Relaxed point defects in Zn3SeS2 (Cc)

Each is one defect in a periodic cell, named by the atoms that it adds and removes. Nearby atoms may have rearranged, and its site needn't be the most stable one. Unless it was free, the lattice is the bulk crystal's, which may come from another functional.

One S vacancy (S15Se8Zn24, charge +2), loosely relaxed in r2SCAN:
47
Lattice="-5.591 5.815 6.3269 -5.591 -5.815 6.3269 7.8334 5.815 6.3268" pbc="T T T"
Zn -1.137 -0.992 3.11
S -2.189 0.919 3.969
Zn -2.263 1.022 6.297
Zn -5.503 2.969 6.322
Zn -5.513 -1.007 6.4
Zn -2.157 4.75 6.403
Zn 4.561 4.789 6.449
Zn 1.225 2.99 6.947
S -3.277 -0.955 7.092
Se 0.048 0.955 7.13
S 6.783 4.84 7.124
S -3.311 2.897 7.158
S 3.453 2.877 7.19
S 0.054 4.898 7.163
Zn -7.182 -2.996 9.252
Zn -3.07 -0.499 9.285
Zn -2.976 6.373 9.372
Zn -6.612 1.065 9.527
Zn -3.28 2.848 9.507
Zn 0.026 4.849 9.534
Zn 0.146 8.642 9.464
Zn 0.101 1.018 9.595
Zn 3.508 2.809 9.554
Zn 3.402 6.836 9.581
Se -7.74 -0.964 10.303
Se -1.033 -1.031 10.332
S -4.423 0.968 10.328
S 2.311 0.954 10.302
S -7.733 2.929 10.332
S -1.07 2.924 10.273
Se -4.446 4.824 10.334
Se 2.322 4.801 10.3
S -1.002 6.794 10.342
S 2.311 8.748 10.317
Zn 2.204 0.934 12.634
Zn -1.042 2.979 12.594
Zn -4.433 0.985 12.677
Zn -7.675 2.991 12.664
Zn -1.132 6.752 12.687
Zn -4.328 4.764 12.769
Se -8.894 1.009 13.425
S 1.179 2.889 13.401
Se -2.152 0.988 13.473
S -5.508 2.892 13.472
S -2.142 4.836 13.479
Se 1.18 6.798 13.452
Zn -2.248 4.851 15.822

One S vacancy (S15Se8Zn24), relaxed in r2SCAN:
47
Lattice="-5.591 5.815 6.3269 -5.591 -5.815 6.3269 7.8334 5.815 6.3268" pbc="T T T"
Zn -1.109 -1.004 3.196
Zn -0.445 2.695 3.305
Zn 1.879 1.49 3.362
S -2.103 0.979 3.958
Zn -5.578 -4.853 6.318
Zn -2.255 0.978 6.272
Zn -5.511 2.969 6.337
Zn -5.553 -1.078 6.387
Zn -2.178 4.78 6.388
Zn 4.568 4.779 6.428
Zn 1.193 2.941 6.529
S -3.302 -0.982 7.088
Se 0.054 0.933 7.135
S -3.304 2.872 7.149
S 3.408 2.873 7.13
S 6.775 4.839 7.148
S 0.06 4.852 7.119
Zn -3.239 -0.742 9.353
Zn 3.415 2.837 9.509
Zn -3.251 2.894 9.496
Zn -0.102 4.925 9.499
Zn 0.083 8.582 9.498
Zn -6.669 0.978 9.575
Zn 0.119 1.044 9.583
Zn 3.505 6.873 9.586
Se -7.616 -1.143 10.288
Se -1.06 -1.01 10.299
S 2.34 0.908 10.293
S -4.42 0.978 10.297
S -7.798 2.895 10.307
S -1.04 2.934 10.319
Se -4.389 4.886 10.29
Se 2.262 4.862 10.276
S -1.251 6.838 10.266
S 2.291 8.735 10.309
Zn -4.458 0.966 12.648
Zn -1.135 6.757 12.595
Zn -7.747 2.907 12.656
Zn -0.96 2.973 12.688
Zn -4.353 4.722 12.701
Se -8.901 0.97 13.539
Se -2.16 0.986 13.468
S -5.537 2.865 13.471
S 1.223 2.853 13.531
S -2.148 4.831 13.471
Se 1.161 6.782 13.455
Zn -2.134 4.787 15.821

One S vacancy (S15Se8Zn24, charge -2), relaxed in r2SCAN:
47
Lattice="-5.591 5.815 6.3269 -5.591 -5.815 6.3269 7.8334 5.815 6.3268" pbc="T T T"
Zn -1.117 -1.023 3.207
Zn 1.647 1.344 3.203
Zn -0.519 2.451 3.183
S -2.21 0.868 4.035
Zn 1.407 3.36 5.834
Zn -2.193 -2.821 6.393
Zn -2.229 0.853 6.404
Zn -5.488 2.967 6.352
Zn -2.094 4.736 6.362
Zn 4.626 4.79 6.369
Zn -5.448 -1.075 6.462
Se 0.159 1.175 6.97
S -3.28 2.845 7.134
S 3.455 2.931 7.153
S 0.068 4.906 7.204
S 6.819 4.864 7.157
S -3.307 -1.023 7.369
Zn 0.169 1.096 9.418
Zn -3.257 2.812 9.486
Zn 3.438 2.856 9.483
Zn -0.129 4.97 9.535
Zn 0.047 8.667 9.534
Zn -6.63 0.974 9.619
Zn 3.452 6.827 9.594
Zn -3.523 -1.255 10.149
Se -7.576 -1.205 10.248
S 2.374 0.907 10.239
Se -0.997 -0.889 10.262
S -4.417 0.996 10.345
S -7.794 2.887 10.348
S -1.038 2.932 10.277
Se -4.396 4.789 10.293
Se 2.246 4.837 10.332
S -1.267 6.887 10.278
S 2.299 8.737 10.317
Zn 2.274 0.983 12.588
Zn -1.006 2.971 12.632
Zn -1.139 6.827 12.607
Zn -4.518 1.016 12.679
Zn -4.4 4.846 12.727
Se -8.865 0.925 13.42
S 1.177 2.851 13.434
S -2.144 4.853 13.45
Se -2.169 0.985 13.474
S -5.541 2.95 13.499
Se 1.178 6.783 13.474
Zn -2.093 4.774 15.804

One S vacancy (S15Se8Zn24, charge -4), loosely relaxed in r2SCAN:
47
Lattice="-5.591 5.815 6.3269 -5.591 -5.815 6.3269 7.8334 5.815 6.3268" pbc="T T T"
Zn -1.065 -0.936 3.21
Zn 1.48 1.626 3.834
S -2.108 1.03 3.904
Zn 1.56 2.985 5.924
Zn -5.491 -4.847 6.297
Zn -2.176 0.92 6.258
Zn -5.452 2.971 6.333
Zn 4.628 4.753 6.342
Zn -2.165 -2.853 6.384
Zn -5.38 -1.06 6.38
Zn -2.111 4.833 6.384
S -3.222 -0.947 7.121
Se 0.13 1.047 7.134
S -3.256 2.877 7.101
S 6.834 4.86 7.137
S 0.101 4.814 7.159
S 3.578 2.881 7.259
Zn -6.011 -2.913 9.234
Zn -3.342 2.813 9.491
Zn -0.063 4.908 9.471
Zn -6.595 1.012 9.618
Zn 0.036 0.953 9.553
Zn 3.501 2.825 9.563
Zn 3.53 6.856 9.559
Zn 0.048 8.641 9.566
Zn -4.179 -1.524 10.149
Se -7.722 -1.058 10.247
S -1.079 2.917 10.238
Se -1.164 -1.015 10.274
S -4.402 0.942 10.323
S 2.314 0.921 10.268
S -7.72 2.931 10.342
Se -4.351 4.858 10.275
Se 2.317 4.853 10.255
S -1.096 6.783 10.309
S 2.315 8.738 10.299
Zn -4.524 0.945 12.641
Zn -1.057 2.968 12.56
Zn -1.073 6.797 12.604
Zn -4.42 4.794 12.696
S 1.154 2.885 13.25
Se -2.161 0.968 13.438
S -2.154 4.848 13.434
S -5.509 2.888 13.516
Se 1.244 6.768 13.471
Se -8.86 0.976 13.55
Zn -2.173 4.832 15.8

One S vacancy (S15Se8Zn24, charge -3, atomic moments summing to 0.5 μB), relaxed in r2SCAN:
47
Lattice="-5.591 5.815 6.3269 -5.591 -5.815 6.3269 7.8334 5.815 6.3268" pbc="T T T"
Zn -0.506 2.76 3.018
Zn -1.089 -0.962 3.192
Zn 1.567 1.581 3.551
S -2.139 0.992 3.931
Zn 1.47 3.092 5.993
Zn -5.504 -4.845 6.288
Zn -2.199 0.895 6.291
Zn -5.461 2.976 6.337
Zn 4.619 4.76 6.338
Zn -2.174 -2.836 6.371
Zn -5.391 -1.064 6.393
Zn -2.119 4.807 6.392
Se 0.153 1.089 7.06
S -3.261 2.861 7.116
S 6.822 4.864 7.132
S -3.245 -0.968 7.186
S 3.539 2.887 7.232
S 0.079 4.848 7.187
Zn 0.075 0.991 9.502
Zn -3.314 2.805 9.493
Zn 3.485 2.833 9.543
Zn -0.101 4.941 9.504
Zn 0.055 8.662 9.545
Zn -6.595 0.999 9.608
Zn 3.495 6.848 9.557
Zn -3.924 -1.515 10.226
S -1.065 2.92 10.248
Se -7.655 -1.111 10.255
Se -1.144 -0.981 10.253
S -4.401 0.925 10.331
S 2.33 0.915 10.258
S -7.733 2.914 10.332
Se 2.285 4.849 10.274
Se -4.372 4.851 10.271
S -1.166 6.84 10.3
S 2.315 8.742 10.302
Zn -1.03 2.976 12.58
Zn -1.082 6.804 12.607
Zn -4.521 0.965 12.654
Zn -4.401 4.796 12.694
S 1.171 2.879 13.312
Se -2.159 0.975 13.437
S -2.146 4.853 13.441
Se -8.857 0.973 13.529
S -5.519 2.907 13.498
Se 1.232 6.773 13.465
Zn -2.138 4.816 15.8

One S vacancy (S15Se8Zn24, charge +1, atomic moments summing to 0.4 μB), loosely relaxed in r2SCAN:
47
Lattice="-5.591 5.815 6.3269 -5.591 -5.815 6.3269 7.8334 5.815 6.3268" pbc="T T T"
Zn -1.098 -0.97 3.136
Zn -1.04 2.841 3.142
S -2.186 0.949 3.941
S 1.15 2.912 3.992
Zn -2.061 1.281 6.178
Zn -5.515 2.97 6.319
Zn 1.226 2.973 6.351
Zn -2.128 4.787 6.425
Zn 4.553 4.761 6.389
Zn -5.389 -1.06 6.51
S 3.422 2.872 7.149
S 6.772 4.842 7.122
Se 0.076 0.948 7.157
S -3.311 2.897 7.162
S 0.084 4.848 7.159
Zn -3.233 2.83 9.514
Zn 3.416 2.829 9.492
Zn 0.041 4.851 9.516
Zn 0.088 8.643 9.514
Zn -3.436 -0.972 9.607
Zn -6.633 1.034 9.555
Zn 0.077 1.058 9.602
Zn -3.239 6.862 9.603
Zn 3.409 6.857 9.574
Se -7.762 -0.986 10.315
Se -1.1 -0.985 10.252
S -4.423 0.978 10.308
S 2.294 0.952 10.302
S -7.784 2.946 10.28
S -1.048 2.948 10.32
Se -4.399 4.827 10.287
S -1.036 6.771 10.313
S 2.287 8.755 10.307
Se 2.347 4.824 10.381
Zn -7.593 2.717 12.532
Zn 2.208 0.961 12.636
Zn -4.461 0.961 12.667
Zn -1.009 2.981 12.666
Zn -4.348 4.751 12.709
Zn -1.105 6.773 12.656
Se -8.91 0.987 13.491
Se -2.162 0.978 13.468
S -5.527 2.893 13.483
S 1.202 2.889 13.472
S -2.154 4.849 13.472
Se 1.219 6.772 13.466
Zn -2.239 4.846 15.814

One S vacancy (S15Se8Zn24, charge -1, atomic moments summing to 0.5 μB), relaxed in r2SCAN:
47
Lattice="-5.591 5.815 6.3269 -5.591 -5.815 6.3269 7.8334 5.815 6.3268" pbc="T T T"
Zn -1.177 -0.949 3.184
Zn -1.027 2.774 3.211
S 1.223 3.068 3.862
S -2.202 0.927 4.152
Zn 1.214 2.991 6.229
Zn -2.494 -2.71 6.332
Zn 4.482 4.789 6.349
Zn -5.623 -4.87 6.362
Zn -5.54 2.938 6.375
Zn -2.114 4.738 6.422
Zn -4.77 -1.233 6.572
Zn -2.476 0.733 6.686
Se 0.005 1.006 7.111
S 3.419 2.841 7.1
S 6.704 4.833 7.138
S -3.325 2.904 7.182
S 0.114 4.854 7.166
Zn -3.34 -0.757 8.949
Zn -6.603 1.044 9.535
Zn 3.444 2.849 9.453
Zn -3.278 2.871 9.524
Zn 0.058 4.853 9.543
Zn 0.069 8.682 9.455
Zn 0.105 1.05 9.551
Zn 3.465 6.844 9.613
Zn -3.275 6.914 9.571
Se -1.137 -0.953 10.208
Se -7.754 -0.997 10.312
S -4.399 0.973 10.296
S 2.305 0.966 10.316
S -7.789 2.911 10.284
S -1.047 2.946 10.332
Se -4.428 4.878 10.309
S -1.038 6.784 10.306
S 2.266 8.75 10.317
Se 2.371 4.813 10.41
Zn -4.538 1.032 12.65
Zn -0.945 3.008 12.692
Zn -1.022 6.737 12.664
Zn -4.427 4.777 12.752
S -5.694 2.936 13.433
Se 1.321 6.635 13.439
Se -8.894 0.922 13.467
Se -2.193 1.027 13.483
S 1.263 2.911 13.51
S -2.181 4.851 13.477
Zn -2.234 4.843 15.836

S in place of one Se atom (S17Se7Zn24, charge +2), relaxed in r2SCAN:
48
Lattice="-5.591 5.815 6.3269 -5.591 -5.815 6.3269 7.8334 5.815 6.3268" pbc="T T T"
Zn -1.231 -0.946 2.987
Zn -1.058 2.866 3.197
S -2.142 0.944 3.953
S 1.144 3.079 4.03
Zn -1.911 -2.422 6.185
Zn -2.238 0.872 6.274
Zn -5.519 2.893 6.295
Zn -5.551 -1.087 6.386
Zn 1.199 3.035 6.382
Zn 4.457 4.741 6.363
Zn -2.17 4.65 6.471
S 6.666 4.737 7.031
Se 0.069 0.988 7.126
S -3.304 2.743 7.07
S -3.335 -0.999 7.165
S 3.373 2.87 7.183
S 0.028 4.897 7.163
S -3.639 6.173 7.675
Zn -3.163 2.783 9.375
Zn -3.332 -0.865 9.509
Zn 3.441 2.858 9.528
Zn 0.029 4.849 9.495
Zn -6.585 1.047 9.58
Zn 0.15 1.086 9.613
Se -4.295 5.065 9.596
Zn 3.467 6.86 9.567
Zn 0.149 8.696 9.556
Zn -3.057 7.25 9.762
Se -1.034 -0.946 10.268
S -4.386 1.057 10.308
S -7.731 2.956 10.304
S -1.047 2.958 10.316
Se 2.319 4.85 10.306
S 2.344 8.761 10.29
Se -7.752 -0.928 10.39
S 2.365 0.969 10.388
S -0.95 6.814 10.356
Zn -4.447 0.949 12.634
Zn 2.133 0.864 12.719
Zn -0.997 2.922 12.662
Zn -1.1 6.825 12.707
Zn -4.313 4.795 13.228
Se -2.18 0.969 13.468
S 1.197 2.838 13.509
S -5.515 2.876 13.478
S -2.092 4.843 13.48
Se 1.188 6.751 13.496
Zn -2.183 4.872 15.858

S in place of one Se atom (S33Se15Zn48), relaxed in r2SCAN:
96
Lattice="4.4698 0 -12.6538 -13.4244 0 0.0001 -6.7122 11.6299 0" pbc="T T T"
Zn -8.862 0.961 -12.633
Zn -2.243 0.959 -12.645
Zn -5.538 2.909 -12.632
Zn 1.233 2.979 -12.643
Zn -8.856 4.767 -12.571
Zn -2.153 4.752 -12.573
Zn -12.318 6.796 -12.645
Zn -5.604 6.757 -12.647
Zn -8.862 8.804 -12.644
Zn -2.143 8.795 -12.646
Zn -5.484 10.587 -12.573
Zn -12.249 10.658 -12.55
S -6.645 0.985 -11.839
Se 0.066 0.986 -11.84
S -9.984 2.862 -11.834
S -3.32 2.864 -11.831
S -6.648 4.818 -11.829
S 0.064 4.85 -11.831
Se -10.007 6.801 -11.839
Se -3.293 6.796 -11.84
S -13.366 8.727 -11.83
S -6.651 8.692 -11.835
S -10.024 10.673 -11.827
S -3.268 10.68 -11.833
Zn -6.626 1.042 -9.49
Zn -9.969 2.833 -9.485
Zn -3.262 2.831 -9.484
Zn -6.721 4.848 -9.485
Zn -0.008 4.854 -9.484
Zn -6.617 8.649 -9.483
Zn -13.33 8.652 -9.482
Zn -10.077 10.669 -9.485
Zn -3.359 10.668 -9.489
Zn 0.095 1.047 -9.408
Zn -9.973 6.862 -9.407
Zn -3.261 6.863 -9.408
S -4.43 0.966 -8.689
S 2.303 0.966 -8.666
S -7.765 2.919 -8.68
S -1.063 2.934 -8.667
Se -11.124 4.827 -8.676
Se -4.413 4.829 -8.674
S -7.766 6.778 -8.665
S -1.055 6.784 -8.663
S -11.129 8.75 -8.665
S -4.416 8.752 -8.668
Se -7.771 10.645 -8.675
Se -14.475 10.656 -8.685
Zn -11.195 0.96 -6.322
Zn -4.488 0.96 -6.344
Zn -7.73 2.972 -6.326
Zn -1.025 2.982 -6.318
Zn -14.549 6.782 -6.318
Zn -7.837 6.77 -6.319
Zn -11.089 8.795 -6.317
Zn -4.379 8.798 -6.319
Zn -11.092 4.763 -6.245
Zn -4.378 4.765 -6.244
Zn -14.443 10.592 -6.247
Zn -7.738 10.578 -6.244
Se -8.888 0.984 -5.512
Se -2.178 0.983 -5.516
S -12.249 2.876 -5.505
S -5.531 2.875 -5.506
S -8.884 4.839 -5.501
S -2.171 4.852 -5.499
Se -12.241 6.798 -5.512
Se -5.528 6.799 -5.512
S -15.603 8.705 -5.502
S -8.89 8.688 -5.502
S -12.238 10.664 -5.502
S -5.531 10.664 -5.5
Zn -12.207 2.831 -3.159
Zn -5.489 2.829 -3.156
Zn -8.955 4.837 -3.152
Zn -2.24 4.857 -3.154
Zn -8.85 8.642 -3.154
Zn -15.566 8.661 -3.151
Zn -12.304 10.67 -3.157
Zn -5.597 10.668 -3.158
Zn -8.849 1.045 -3.082
Zn -2.134 1.045 -3.078
Zn -12.208 6.864 -3.08
Zn -5.495 6.86 -3.08
S -6.643 0.965 -2.337
S 0.078 0.966 -2.328
S -10.014 2.92 -2.328
S -3.289 2.935 -2.339
Se -13.357 4.83 -2.349
Se -6.646 4.825 -2.35
S -10 6.772 -2.339
S -3.288 6.787 -2.337
S -6.65 8.748 -2.34
S -13.363 8.753 -2.34
Se -9.998 10.642 -2.35
Se -16.722 10.658 -2.333

One interstitial Zn atom (S16Se8Zn25, charge +2), relaxed in r2SCAN:
49
Lattice="-5.591 5.815 6.3269 -5.591 -5.815 6.3269 7.8334 5.815 6.3268" pbc="T T T"
Zn -1.004 2.841 3.149
Zn -1.253 -0.948 3.208
S -2.188 1.002 3.973
S 1.174 2.955 3.98
Zn -2.072 -2.693 6.265
Zn -2.202 0.876 6.283
Zn 1.24 2.986 6.319
Zn -2 4.762 6.305
Zn 4.428 4.767 6.334
Zn -5.509 -1.042 6.366
S -3.304 -0.96 7.143
Se 0.058 1.005 7.119
S -3.303 2.901 7.144
S 3.427 2.868 7.131
S 0.118 4.853 7.145
S 6.803 4.861 7.106
Zn -4.418 4.821 7.898
Zn -3.33 -0.971 9.492
Zn 3.434 2.845 9.468
Zn 0.02 4.849 9.48
Zn 3.437 6.845 9.548
Zn 0.091 8.633 9.48
Zn -6.599 1.045 9.569
Zn 0.096 1.048 9.56
Zn -3.19 2.743 9.588
Zn -3.207 6.952 9.631
S 2.299 8.752 10.238
Se -7.757 -0.983 10.251
Se -1.025 -0.987 10.268
S -4.402 0.94 10.3
S 2.313 0.96 10.254
S -7.786 2.916 10.293
S -1.025 2.939 10.306
Se -4.421 4.842 10.328
Se 2.318 4.832 10.278
S -1.027 6.768 10.297
Zn 2.184 1.085 12.539
Zn 2.241 8.665 12.516
Zn -4.452 0.96 12.636
Zn -1.012 2.974 12.646
Zn -1.119 6.777 12.634
Zn -4.374 4.773 12.924
Se -8.861 1.005 13.439
S -2.148 4.848 13.444
Se -2.156 0.987 13.451
S -5.537 2.866 13.453
S 1.176 2.912 13.47
Se 1.172 6.766 13.473
Zn -2.223 4.854 15.786

One interstitial Zn atom (S16Se8Zn25), relaxed in r2SCAN:
49
Lattice="-5.591 5.815 6.3269 -5.591 -5.815 6.3269 7.8334 5.815 6.3268" pbc="T T T"
Zn -1.059 -0.997 3.143
Zn -0.982 2.846 3.17
S -2.135 0.949 3.897
S 1.196 2.908 4.009
Zn -2.325 1.017 6.168
Zn -5.559 -4.841 6.37
Zn -5.535 -1.034 6.38
Zn 1.236 3.002 6.355
Zn -2.149 4.803 6.364
Zn 4.56 4.794 6.474
S -3.384 2.971 6.983
S -3.322 -1.003 7.075
Se 0.14 0.953 7.103
S 6.781 4.872 7.139
S 3.422 2.893 7.162
S 0.038 4.813 7.186
Zn -1.995 0.856 8.655
Zn -3.241 2.714 9.468
Zn 3.473 2.878 9.496
Zn 0.024 4.877 9.528
Zn 3.469 6.873 9.531
Zn 0.097 8.626 9.49
Zn -3.447 -0.961 9.554
Zn -6.698 1.045 9.569
Zn -3.251 6.826 9.591
Zn 0.265 1.094 9.706
Se -7.768 -1.008 10.265
S -7.77 2.962 10.298
Se -4.343 4.749 10.261
Se 2.335 4.864 10.285
S -1.057 6.784 10.322
S 2.29 8.74 10.257
Se -0.984 -1.028 10.371
S -4.582 0.927 10.433
S 2.424 0.968 10.351
S -0.928 3 10.438
Zn -7.737 2.966 12.636
Zn 2.271 8.83 12.581
Zn -4.571 0.951 12.731
Zn -0.979 2.996 12.742
Zn -4.34 4.72 12.695
Zn -1.117 6.79 12.663
Se -2.21 1 13.443
Se -8.856 0.989 13.492
S -5.558 2.91 13.49
S 1.222 2.887 13.499
S -2.159 4.86 13.477
Se 1.183 6.815 13.457
Zn -2.228 4.823 15.802

One interstitial Zn atom (S32Se16Zn49, charge +1, atomic moments summing to 0.7 μB), relaxed in r2SCAN:
97
Lattice="4.4698 0 -12.6538 -13.4244 0 0.0001 -6.7122 11.6299 0" pbc="T T T"
Zn -8.845 4.712 -12.582
Zn -2.193 4.777 -12.578
Zn -12.218 10.623 -12.61
Zn -5.512 10.576 -12.576
Se -9.983 6.792 -11.852
S -13.403 8.733 -11.909
Se -6.66 0.99 -11.839
Se 0.052 0.974 -11.839
S -10.024 2.864 -11.826
S -3.306 2.879 -11.83
S -6.651 4.843 -11.838
S 0.054 4.843 -11.849
Se -3.311 6.809 -11.835
S -6.665 8.69 -11.829
S -10.02 10.674 -11.827
S -3.307 10.663 -11.833
Zn -12.068 6.589 -10.341
Zn -9.951 2.789 -9.489
Zn -3.292 2.81 -9.491
Zn -6.693 4.792 -9.504
Zn -13.349 8.637 -9.486
Zn -6.577 8.668 -9.491
Zn -10.049 10.694 -9.485
Zn -3.352 10.658 -9.493
Zn -6.613 1.032 -9.41
Zn 0.12 1.001 -9.415
Zn -0.144 4.743 -9.401
Zn -3.32 6.851 -9.404
Zn -9.778 6.915 -9.286
S 2.314 0.948 -8.662
S -4.419 0.953 -8.657
S -7.773 2.913 -8.661
Se -4.411 4.801 -8.671
S -4.407 8.759 -8.658
Se -14.467 10.623 -8.684
Se -7.755 10.629 -8.672
S -1.098 2.841 -8.64
Se -11.106 4.804 -8.646
S -1.131 6.747 -8.625
S -7.639 6.756 -8.63
S -11.076 8.773 -8.629
Zn -11.182 0.949 -6.316
Zn -4.484 0.955 -6.315
Zn -1.02 2.937 -6.291
Zn -7.734 2.966 -6.313
Zn -14.575 6.761 -6.291
Zn -7.815 6.769 -6.284
Zn -11.073 8.802 -6.279
Zn -4.378 8.8 -6.314
Zn -4.384 4.745 -6.243
Zn -11.1 4.774 -6.174
Zn -14.436 10.58 -6.247
Zn -7.733 10.572 -6.24
Se -8.88 0.971 -5.516
Se -2.183 0.956 -5.5
S -12.242 2.867 -5.5
S -5.54 2.869 -5.5
S -8.878 4.842 -5.503
S -2.171 4.813 -5.516
Se -12.257 6.804 -5.504
Se -5.513 6.788 -5.524
S -15.602 8.702 -5.52
S -8.878 8.684 -5.493
S -12.239 10.659 -5.495
S -5.529 10.661 -5.508
Zn -12.204 2.818 -3.151
Zn -5.499 2.823 -3.156
Zn -8.956 4.845 -3.158
Zn -2.222 4.799 -3.189
Zn -8.865 8.642 -3.152
Zn -15.548 8.689 -3.194
Zn -12.314 10.668 -3.156
Zn -5.603 10.668 -3.168
Zn -2.142 1.028 -3.074
Zn -8.848 1.056 -3.088
Zn -12.21 6.861 -3.073
Zn -5.536 6.854 -3.109
S -3.285 6.773 -2.47
Se -6.649 4.823 -2.351
S -6.663 8.748 -2.369
Se -16.717 10.658 -2.376
S -6.649 0.962 -2.336
S 0.064 0.957 -2.339
S -10.009 2.931 -2.341
S -3.301 2.918 -2.343
Se -13.356 4.82 -2.35
S -10.006 6.769 -2.341
S -13.369 8.749 -2.334
Se -10.011 10.635 -2.349
Zn -16.844 6.836 -0.218
Zn -13.432 0.949 -0.001
Zn -6.722 0.967 0
Zn -3.257 2.947 -0.008
Zn -9.972 2.975 0.001
Zn -10.081 6.775 -0.003
Zn -13.313 8.849 0
Zn -6.662 8.809 -0.041

Zn in place of one S atom (S15Se8Zn25, charge -4), relaxed in r2SCAN:
48
Lattice="-5.591 5.815 6.3269 -5.591 -5.815 6.3269 7.8334 5.815 6.3268" pbc="T T T"
Zn 2.763 1.988 3.027
Zn -1.069 -0.87 3.224
S -2.271 0.998 3.91
Zn 0.811 1.737 4.326
Zn 1.383 3.239 6.094
Zn -5.55 -4.811 6.329
Zn -2.158 -2.79 6.318
Zn -2.225 0.927 6.256
Zn -5.466 2.986 6.348
Zn -2.134 4.716 6.34
Zn -5.416 -1.063 6.409
Zn 4.627 4.764 6.423
S -3.251 -0.941 7.091
S -3.292 2.858 7.146
Se 0.042 1.025 7.244
S 0.013 4.888 7.235
S 6.841 4.881 7.166
S 3.516 2.899 7.271
Zn -6.292 -2.805 9.347
Zn -0.044 4.795 9.528
Zn -6.54 1.004 9.622
Zn 0.03 0.983 9.649
Zn -3.471 2.752 9.589
Zn 3.561 2.814 9.569
Zn 3.389 6.815 9.589
Zn 0.109 8.752 9.555
Zn -4.067 -1.814 10.036
Se -7.814 -0.988 10.226
S -4.377 0.739 10.317
S 2.306 0.985 10.303
S -7.659 2.943 10.3
S -1.153 2.91 10.291
Se 2.292 4.765 10.287
Se -4.356 4.922 10.275
S 2.325 8.78 10.315
Se -1.1 -0.973 10.372
S -0.856 6.773 10.359
Zn -4.546 0.954 12.613
Zn -1.099 2.987 12.605
Zn -4.473 4.849 12.688
Zn -1.115 6.824 12.66
S 1.107 2.901 13.314
Se -8.823 0.942 13.359
S -2.207 4.881 13.442
Se -2.212 0.977 13.469
S -5.524 2.906 13.499
Se 1.221 6.784 13.482
Zn -2.248 4.895 15.795

Zn in place of one S atom (S15Se8Zn25, charge -2), relaxed in r2SCAN:
48
Lattice="-5.591 5.815 6.3269 -5.591 -5.815 6.3269 7.8334 5.815 6.3268" pbc="T T T"
Zn 1.695 1.03 3.131
Zn -1.166 -0.963 3.193
S -2.059 1.066 3.865
Zn 1.518 3.04 4.354
Zn -2.142 1.005 6.179
Zn -5.464 -1.007 6.308
Zn -5.49 2.965 6.334
Zn -2.057 4.719 6.296
Zn 4.561 4.724 6.392
Zn 1.384 3.023 6.609
S -3.243 -0.876 7.009
S -3.268 2.871 7.094
S 6.79 4.838 7.143
Se 0.085 0.976 7.22
S 0.06 4.878 7.267
S 3.574 2.86 7.389
Zn -5.795 -2.911 9.076
Zn -4.03 -0.906 9.263
Zn -3.223 2.824 9.435
Zn 0.008 0.882 9.635
Zn -6.687 1.027 9.619
Zn -0.102 4.945 9.579
Zn 3.548 6.887 9.582
Zn 0.014 8.629 9.586
Zn 3.456 2.805 9.681
Se -7.629 -1.142 10.199
Se 2.292 4.887 10.232
Se -1.261 -1.062 10.313
S 2.298 0.855 10.266
S -4.466 1.107 10.335
S -1.052 2.901 10.281
Se -4.453 4.681 10.331
S -1.231 6.801 10.331
S 2.283 8.729 10.316
S -7.77 2.929 10.405
Zn 2.277 0.908 12.586
Zn -1.051 2.955 12.612
Zn -1.156 6.79 12.642
Zn -4.489 0.94 12.679
Zn -7.724 2.971 12.747
Zn -4.395 4.778 12.768
S 1.205 2.875 13.231
Se -8.842 0.888 13.38
Se -2.16 0.966 13.462
S -5.521 2.874 13.546
S -2.157 4.821 13.468
Se 1.186 6.782 13.473
Zn -2.131 4.779 15.831

Zn in place of one S atom (S15Se8Zn25), relaxed in r2SCAN:
48
Lattice="-5.591 5.815 6.3269 -5.591 -5.815 6.3269 7.8334 5.815 6.3268" pbc="T T T"
Zn -1.109 2.459 2.939
Zn -1.124 -1.067 3.163
S -2.266 0.788 4.009
Zn 1.026 2.722 4.07
Zn -5.48 2.951 6.33
Zn 1.514 3.559 6.292
Zn -2.082 4.687 6.337
Zn -2.166 -2.751 6.408
Zn -2.224 0.874 6.395
Zn 4.696 4.848 6.411
Zn -5.404 -1.025 6.485
Se 0.176 1.24 6.922
S -3.274 2.847 7.119
S 3.545 2.983 7.221
S 6.875 4.862 7.156
S 0.041 5.034 7.254
S -3.278 -0.981 7.385
Zn -3.454 6.658 9.334
Zn 0.187 1.147 9.389
Zn -3.23 2.777 9.446
Zn 0.054 8.683 9.54
Zn -6.645 0.984 9.595
Zn 3.468 2.872 9.553
Zn -0.085 4.953 9.588
Zn 3.383 6.822 9.58
Se -7.608 -1.193 10.228
S 2.366 0.921 10.213
Zn -3.351 -0.969 10.299
Se -0.939 -0.853 10.297
S -1.048 2.939 10.255
Se -4.416 4.705 10.299
S -1.232 6.874 10.304
S 2.289 8.745 10.308
S -4.448 1.042 10.389
S -7.775 2.881 10.373
Se 2.25 4.835 10.359
Zn 2.266 0.949 12.546
Zn -1.043 2.984 12.592
Zn -1.137 6.834 12.65
Zn -4.523 1.141 12.718
Zn -4.368 4.904 12.74
Se -8.842 0.925 13.293
S 1.177 2.851 13.337
S -2.135 4.87 13.439
Se -2.176 1.004 13.469
S -5.541 3.043 13.535
Se 1.178 6.792 13.477
Zn -2.148 4.786 15.784
